Relaxed point defects in WFe5Sr9O21 (Cm)

Each is one defect in a periodic cell, named by the atoms that it adds and removes. Nearby atoms may have rearranged, and its site needn't be the most stable one. Unless it was free, the lattice is the bulk crystal's, which may come from another functional.

One O vacancy (Fe40O167Sr72W8, net moment 1.7 μB), relaxed in r2SCAN+U:
287
Lattice="8.2817 2.7572 0.0042 0 11.0287 0 0.0209 0 40.5804" pbc="T T T"
O 1.326 1.349 0.021
Fe 2.825 2.757 -0.003
W 8.257 2.757 0.01
O 4.14 4.14 0
O 6.924 4.111 0.035
O 1.326 4.165 0.022
O 1.326 6.864 0.021
O 4.141 6.89 -0.001
O 6.925 6.916 0.036
Fe 2.825 8.272 -0.003
W 8.257 8.271 0.01
O 6.924 9.626 0.035
O 1.327 9.679 0.022
O 4.14 9.654 0
O 4.141 12.404 -0.001
O 6.925 12.43 0.036
Sr 5.418 2.757 1.865
O 8.243 2.758 1.93
Sr 2.753 5.514 1.938
Sr 5.418 8.271 1.865
O 8.243 8.272 1.93
Sr 2.753 11.028 1.938
Sr 0.125 2.757 2.006
O 2.785 2.756 1.956
Sr 0.125 8.271 2.005
O 2.785 8.271 1.956
O 5.543 5.514 2.055
O 5.543 11.028 2.055
O 1.387 1.377 3.933
O 1.387 4.137 3.932
O 1.387 6.891 3.933
O 1.387 9.652 3.933
Fe 2.711 2.757 3.986
O 4.204 4.167 3.965
O 6.875 4.167 3.977
W 5.544 5.514 3.951
O 4.204 6.861 3.966
O 6.875 6.862 3.977
Fe 2.711 8.271 3.986
O 4.204 9.681 3.966
O 6.875 9.681 3.977
W 5.544 11.028 3.951
O 4.204 12.376 3.966
O 6.874 12.376 3.977
Fe 0.07 5.514 4.051
Fe 0.07 11.028 4.051
Sr 0.116 2.757 5.785
Sr 5.522 2.757 5.81
Sr 2.69 5.513 5.769
Sr 0.116 8.271 5.784
Sr 5.522 8.271 5.809
Sr 2.689 11.029 5.769
O 5.529 5.514 5.922
O 5.529 11.029 5.922
O 2.794 2.757 5.991
O 8.276 2.757 6.029
O 2.793 8.271 5.992
O 8.276 8.271 6.029
O 0.005 2.756 8.26
O 5.531 2.76 8.253
O 2.785 5.511 8.257
O 0.005 8.271 8.259
O 5.53 8.267 8.253
O 2.785 11.032 8.256
Sr 2.782 2.758 8.442
Sr 2.782 8.27 8.441
Sr 0.004 0.002 8.451
Sr 0.006 5.511 8.451
Sr 5.534 5.513 8.457
Sr 5.533 11.03 8.455
O 1.396 1.382 10.189
Fe 0.012 2.756 10.191
Fe 5.533 2.758 10.2
O 1.396 4.133 10.19
O 4.156 4.136 10.193
O 6.905 4.138 10.195
Fe 2.773 5.511 10.189
O 1.394 6.891 10.184
O 4.156 6.888 10.19
O 6.908 6.889 10.194
Fe 0.009 8.27 10.184
Fe 5.534 8.271 10.197
O 1.394 9.648 10.184
O 4.158 9.653 10.186
O 6.908 9.653 10.186
Fe 2.775 11.032 10.186
O 4.159 12.41 10.19
O 6.905 12.404 10.189
Sr 2.771 2.758 11.941
Sr 0.019 5.52 11.93
Sr 5.524 5.521 11.949
Sr 2.768 8.271 11.919
Sr 0.024 11.02 11.924
Sr 5.525 11.023 11.945
O 0.008 2.758 12.118
O 5.528 2.758 12.131
O 2.778 5.507 12.113
O 5.534 8.272 12.124
O 2.785 11.036 12.106
O 8.281 11.023 12.104
O 0.152 10.947 14.33
O 2.753 2.763 14.429
O 0.103 5.576 14.362
O 5.439 5.577 14.413
O 2.736 8.269 14.352
O 5.461 10.975 14.41
Sr 0.034 2.758 14.603
Sr 5.509 2.756 14.62
Sr 2.775 5.519 14.629
Sr 0.011 8.267 14.595
Sr 5.512 8.278 14.627
Sr 2.766 11.025 14.62
Fe 2.759 2.757 16.345
O 6.942 4.114 16.27
Fe 0.011 5.522 16.285
Fe 5.551 5.514 16.345
O 6.9 6.886 16.313
Fe 2.749 8.273 16.26
Fe 0.011 11.017 16.262
Fe 5.528 11.03 16.345
O 6.944 12.431 16.304
O 1.366 1.344 16.41
O 4.134 1.401 16.372
O 1.39 4.128 16.4
O 4.17 4.163 16.393
O 6.911 9.639 16.37
O 4.078 6.96 16.543
O 4.075 9.598 16.527
O 1.428 6.938 16.572
O 1.423 9.603 16.579
Sr 0.015 2.736 18.207
Sr 5.463 2.771 18.246
Sr 8.176 11.046 18.238
O 2.759 2.755 18.285
Sr 2.824 5.404 18.287
O 5.692 5.467 18.274
Sr 5.541 8.262 18.259
Sr 2.822 11.139 18.293
O 5.618 11.113 18.27
O 8.126 2.791 18.421
O 8.185 8.198 18.396
O 1.344 6.904 20.115
O 4.101 6.921 20.054
O 1.355 9.643 20.111
O 4.105 9.616 20.073
Fe 5.451 5.537 20.188
Fe 5.437 11.009 20.19
O 1.339 1.341 20.264
Fe 2.838 2.755 20.297
O 4.158 4.141 20.272
O 1.345 4.179 20.298
W 8.281 8.283 20.288
O 6.923 9.618 20.334
O 4.145 12.393 20.316
W 8.265 13.773 20.3
O 6.94 6.932 20.432
Fe 2.814 8.273 20.447
O 6.944 12.411 20.43
O 6.947 4.101 20.476
Sr 5.411 2.756 22.162
O 0.094 5.614 22.192
Sr 5.47 8.272 22.193
O 0.158 10.951 22.205
Sr 0.146 2.749 22.296
O 2.782 2.763 22.268
Sr 2.747 5.458 22.284
O 5.384 5.593 22.338
Sr 0.12 8.28 22.342
O 2.831 8.265 22.305
O 5.442 10.934 22.35
Sr 2.755 11.086 22.273
O 6.875 4.168 24.12
O 1.389 4.143 24.246
W 5.548 5.521 24.234
O 6.884 6.874 24.167
O 6.883 9.678 24.241
O 6.867 12.375 24.169
O 1.387 1.374 24.265
Fe 2.712 2.758 24.319
O 4.212 4.173 24.299
O 1.396 6.891 24.288
O 1.388 9.643 24.3
Fe 0.074 11.022 24.345
W 5.539 11.021 24.253
O 4.205 12.368 24.278
Fe 0.08 5.52 24.366
O 4.214 6.864 24.369
Fe 2.719 8.269 24.39
O 4.207 9.678 24.357
Sr 0.108 2.755 26.1
Sr 5.539 2.76 26.119
Sr 2.689 5.504 26.102
Sr 0.103 8.275 26.117
Sr 5.551 8.266 26.137
Sr 2.686 11.038 26.1
O 5.655 5.496 26.197
O 5.606 11.056 26.216
O 2.8 2.758 26.32
O 8.202 2.77 26.315
O 8.237 8.249 26.335
O 2.784 8.27 26.366
O 0.016 2.755 28.571
O 5.536 2.759 28.562
O 2.798 5.51 28.569
O 5.542 8.271 28.567
O 2.789 11.032 28.568
O 8.29 11.029 28.58
Sr 2.791 2.757 28.766
Sr 8.286 2.759 28.771
Sr 5.551 5.511 28.774
Sr 2.789 8.271 28.78
Sr 8.293 8.269 28.779
Sr 5.543 11.032 28.777
O 1.402 1.379 30.506
Fe 0.023 2.756 30.506
Fe 5.537 2.757 30.516
O 1.405 4.134 30.506
O 4.168 4.138 30.509
O 6.913 4.138 30.506
Fe 2.784 5.513 30.51
O 1.403 6.892 30.507
O 4.168 6.888 30.511
O 6.916 6.888 30.507
Fe 0.02 8.272 30.508
Fe 5.539 8.271 30.518
O 1.399 9.65 30.507
O 4.166 9.654 30.51
O 6.914 9.654 30.51
Fe 2.78 11.03 30.509
O 4.165 12.406 30.509
O 6.911 12.405 30.507
Sr 0.022 5.513 32.245
Sr 0.02 11.029 32.245
Sr 2.779 2.757 32.266
Sr 5.54 5.514 32.267
Sr 2.779 8.272 32.267
Sr 5.537 11.029 32.268
O 0.016 2.756 32.424
O 5.533 2.757 32.442
O 2.791 5.513 32.434
O 5.533 8.271 32.443
O 2.789 11.03 32.433
O 8.297 11.029 32.429
O 2.765 2.757 34.734
O 0.052 5.514 34.657
O 5.525 5.514 34.738
O 2.765 8.272 34.733
O 0.051 11.029 34.657
O 5.524 11.029 34.738
Sr 0.032 2.757 34.922
Sr 5.526 2.757 34.942
Sr 2.773 5.514 34.946
Sr 0.032 8.271 34.922
Sr 5.526 8.271 34.942
Sr 2.772 11.029 34.946
Fe 8.296 2.757 36.588
Fe 8.296 8.271 36.588
O 1.39 1.375 36.71
O 4.151 1.384 36.697
Fe 2.765 2.757 36.663
O 1.39 4.139 36.709
O 4.152 4.132 36.697
O 6.93 4.125 36.659
Fe 5.547 5.514 36.655
O 1.39 6.89 36.71
O 4.151 6.898 36.696
O 6.929 6.901 36.658
Fe 2.765 8.272 36.662
O 4.151 9.647 36.697
O 6.929 9.639 36.658
O 1.389 9.654 36.708
Fe 5.547 11.029 36.655
O 6.929 12.415 36.658
Sr 0.023 2.757 38.529
O 5.597 5.515 38.544
Sr 0.023 8.271 38.529
O 5.597 11.029 38.544
O 2.755 2.758 38.615
Sr 5.465 2.757 38.564
Sr 2.829 5.515 38.586
O 2.755 8.272 38.615
Sr 5.465 8.271 38.564
Sr 2.829 11.029 38.586
O 8.269 2.755 38.692
O 8.269 8.27 38.692
Fe 5.477 5.514 40.489
Fe 5.477 11.029 40.489
